Relaxed crystal structures

YSi3 (P-6m2), relaxed in r2SCAN+rVV10:
{"group": "P-6m2", "cell": {"a": 3.903, "c": 12.097}, "sites": [["Y", "2g", 0, 0, 0.1599], ["Si", "1c", "1/3", "2/3", 0], ["Si", "1e", "2/3", "1/3", 0], ["Si", "2h", "1/3", "2/3", 0.3333], ["Si", "2i", "2/3", "1/3", 0.3994]]}

YSi (Cmcm), relaxed in r2SCAN+rVV10:
{"group": "Cmcm", "cell": {"a": 4.276, "b": 10.535, "c": 3.832}, "sites": [["Y", "4c", 0, 0.1405, 0.25], ["Si", "4c", 0, 0.4243, 0.25]]}

YSi3 (Cmcm), relaxed in r2SCAN+rVV10:
{"group": "Cmcm", "cell": {"a": 3.832, "b": 20.95, "c": 3.767}, "sites": [["Y", "4c", 0, 0.0857, 0.25], ["Si", "4c", 0, 0.4666, 0.25], ["Si", "4c", 0, 0.6932, 0.25], ["Si", "4c", 0, 0.8055, 0.25]]}

Y3Si4 (Cmcm), relaxed in r2SCAN+rVV10:
{"group": "Cmcm", "cell": {"a": 4.173, "b": 36.063, "c": 3.881}, "sites": [["Y", "4c", 0, 0.0412, 0.25], ["Y", "4c", 0, 0.3948, 0.25], ["Y", "4c", 0, 0.6921, 0.25], ["Si", "4c", 0, 0.478, 0.25], ["Si", "4c", 0, 0.1233, 0.25], ["Si", "4c", 0, 0.8345, 0.25], ["Si", "4c", 0, 0.771, 0.25]]}

YSi (Fm-3m), relaxed in r2SCAN+rVV10:
{"group": "Fm-3m", "cell": {"a": 5.818}, "sites": [["Y", "4a", 0, 0, 0], ["Si", "4b", 0.5, 0.5, 0.5]]}

Y2Si3 (Immm), relaxed in r2SCAN+rVV10:
{"group": "Immm", "cell": {"a": 4.072, "b": 27.322, "c": 3.861}, "sites": [["Y", "4g", 0, 0.4129, 0], ["Y", "4h", 0, 0.2925, 0.5], ["Si", "4g", 0, 0.0436, 0], ["Si", "4g", 0, 0.1291, 0], ["Si", "4h", 0, 0.1826, 0.5]]}

YSi3 (P-6m2), relaxed in r2SCAN:
{"group": "P-6m2", "cell": {"a": 3.909, "c": 12.147}, "sites": [["Y", "2g", 0, 0, 0.1594], ["Si", "1c", "1/3", "2/3", 0], ["Si", "1e", "2/3", "1/3", 0], ["Si", "2h", "1/3", "2/3", 0.3335], ["Si", "2i", "2/3", "1/3", 0.3996]]}

YSi (Cmcm), relaxed in r2SCAN+rVV10:
{"group": "Cmcm", "cell": {"a": 4.278, "b": 86.043, "c": 3.836}, "sites": [["Y", "4c", 0, 0.0172, 0.25], ["Y", "4c", 0, 0.456, 0.25], ["Y", "4c", 0, 0.5784, 0.25], ["Y", "4c", 0, 0.8948, 0.25], ["Y", "4c", 0, 0.1397, 0.25], ["Y", "4c", 0, 0.3336, 0.25], ["Y", "4c", 0, 0.7011, 0.25], ["Y", "4c", 0, 0.7674, 0.25], ["Si", "4c", 0, 0.4907, 0.25], ["Si", "4c", 0, 0.0519, 0.25], ["Si", "4c", 0, 0.9295, 0.25], ["Si", "4c", 0, 0.6132, 0.25], ["Si", "4c", 0, 0.3683, 0.25], ["Si", "4c", 0, 0.1745, 0.25], ["Si", "4c", 0, 0.8073, 0.25], ["Si", "4c", 0, 0.7332, 0.25]]}

Y4Si9 (P-6), relaxed in r2SCAN+rVV10:
{"group": "P-6", "cell": {"a": 6.617, "c": 20.657}, "sites": [["Y", "6l", 0.3296, 0.0001, 0.1009], ["Y", "6l", 0.32, -0.0147, 0.2987], ["Si", "1a", 0, 0, 0], ["Si", "1e", "2/3", "1/3", 0], ["Si", "3j", 0.3313, 0.3806, 0], ["Si", "2g", 0, 0, 0.2029], ["Si", "2h", "1/3", "2/3", 0.2006], ["Si", "6l", 0.3879, 0.3323, 0.2009], ["Si", "6l", 0.3346, 0.3333, 0.401], ["Si", "2g", 0, 0, 0.441], ["Si", "2h", "1/3", "2/3", 0.441], ["Si", "2i", "2/3", "1/3", 0.4414]]}

Y2Si3 (Amm2), relaxed in r2SCAN+rVV10:
{"group": "Amm2", "cell": {"a": 3.842, "b": 4.193, "c": 37.847}, "sites": [["Y", "2a", 0, 0, 0.0399], ["Y", "2b", 0.5, 0, 0.9612], ["Y", "2b", 0.5, 0, 0.6016], ["Y", "2a", 0, 0, 0.3998], ["Y", "2a", 0, 0, 0.6896], ["Y", "2b", 0.5, 0, 0.3169], ["Si", "2b", 0.5, 0, 0.5214], ["Si", "2a", 0, 0, 0.4795], ["Si", "2a", 0, 0, 0.1169], ["Si", "2b", 0.5, 0, 0.8818], ["Si", "2b", 0.5, 0, 0.1563], ["Si", "2a", 0, 0, 0.8418], ["Si", "2b", 0.5, 0, 0.2173], ["Si", "2b", 0.5, 0, 0.7539], ["Si", "2a", 0, 0, 0.2552]]}

Y4Si9 (P1), relaxed in r2SCAN+rVV10:
{"group": "P1", "cell": {"a": 6.654, "b": 6.651, "c": 20.528, "alpha": 86.92, "beta": 86.87, "gamma": 120.02}, "sites": [["Y", "1a", 0.299, 0.966, 0.101], ["Y", "1a", 0.9654, 0.2932, 0.1013], ["Y", "1a", 0.6385, 0.6368, 0.101], ["Y", "1a", 0.2199, 0.8827, 0.2998], ["Y", "1a", 0.9164, 0.2327, 0.3], ["Y", "1a", 0.5663, 0.5796, 0.2999], ["Y", "1a", 0.0332, 0.3651, 0.8982], ["Y", "1a", 0.3636, 0.0404, 0.8982], ["Y", "1a", 0.7084, 0.6912, 0.8982], ["Y", "1a", 0.1174, 0.4482, 0.6995], ["Y", "1a", 0.4208, 0.0978, 0.6995], ["Y", "1a", 0.7669, 0.7508, 0.6997], ["Si", "1a", 0.0024, -0.0009, -0.0012], ["Si", "1a", 0.6672, 0.3323, 0.0023], ["Si", "1a", 0.3327, 0.3778, 0.0001], ["Si", "1a", 0.6259, 0.9551, -0.0025], ["Si", "1a", 0.0482, 0.6666, 0], ["Si", "1a", 0.9347, 0.9318, 0.2003], ["Si", "1a", 0.2683, 0.5989, 0.1975], ["Si", "1a", 0.3136, 0.2629, 0.204], ["Si", "1a", 0.6007, 0.9773, 0.204], ["Si", "1a", 0.8855, 0.5507, 0.2039], ["Si", "1a", 0.8668, 0.863, 0.4034], ["Si", "1a", 0.2, 0.5309, 0.4034], ["Si", "1a", 0.5342, 0.1991, 0.399], ["Si", "1a", 0.1891, 0.1846, 0.4413], ["Si", "1a", 0.5215, 0.8549, 0.441], ["Si", "1a", 0.8511, 0.5144, 0.4415], ["Si", "1a", 0.4017, 0.3986, 0.7992], ["Si", "1a", 0.0681, 0.7324, 0.7992], ["Si", "1a", 0.0222, 0.0671, 0.7955], ["Si", "1a", 0.7365, 0.3525, 0.7955], ["Si", "1a", 0.4489, 0.7796, 0.7976], ["Si", "1a", 0.4693, 0.4674, 0.5959], ["Si", "1a", 0.1359, 0.7996, 0.5959], ["Si", "1a", 0.8017, 0.1312, 0.6003], ["Si", "1a", 0.147, 0.146, 0.558], ["Si", "1a", 0.8145, 0.4757, 0.5583], ["Si", "1a", 0.4847, 0.8158, 0.5578]]}

YSi3 (R-3m), relaxed in r2SCAN+rVV10:
{"group": "R-3m", "cell": {"a": 3.918, "c": 35.938}, "sites": [["Y", "6c", 0, 0, 0.0537], ["Si", "6c", 0, 0, 0.3364], ["Si", "6c", 0, 0, 0.7784], ["Si", "6c", 0, 0, 0.4668]]}
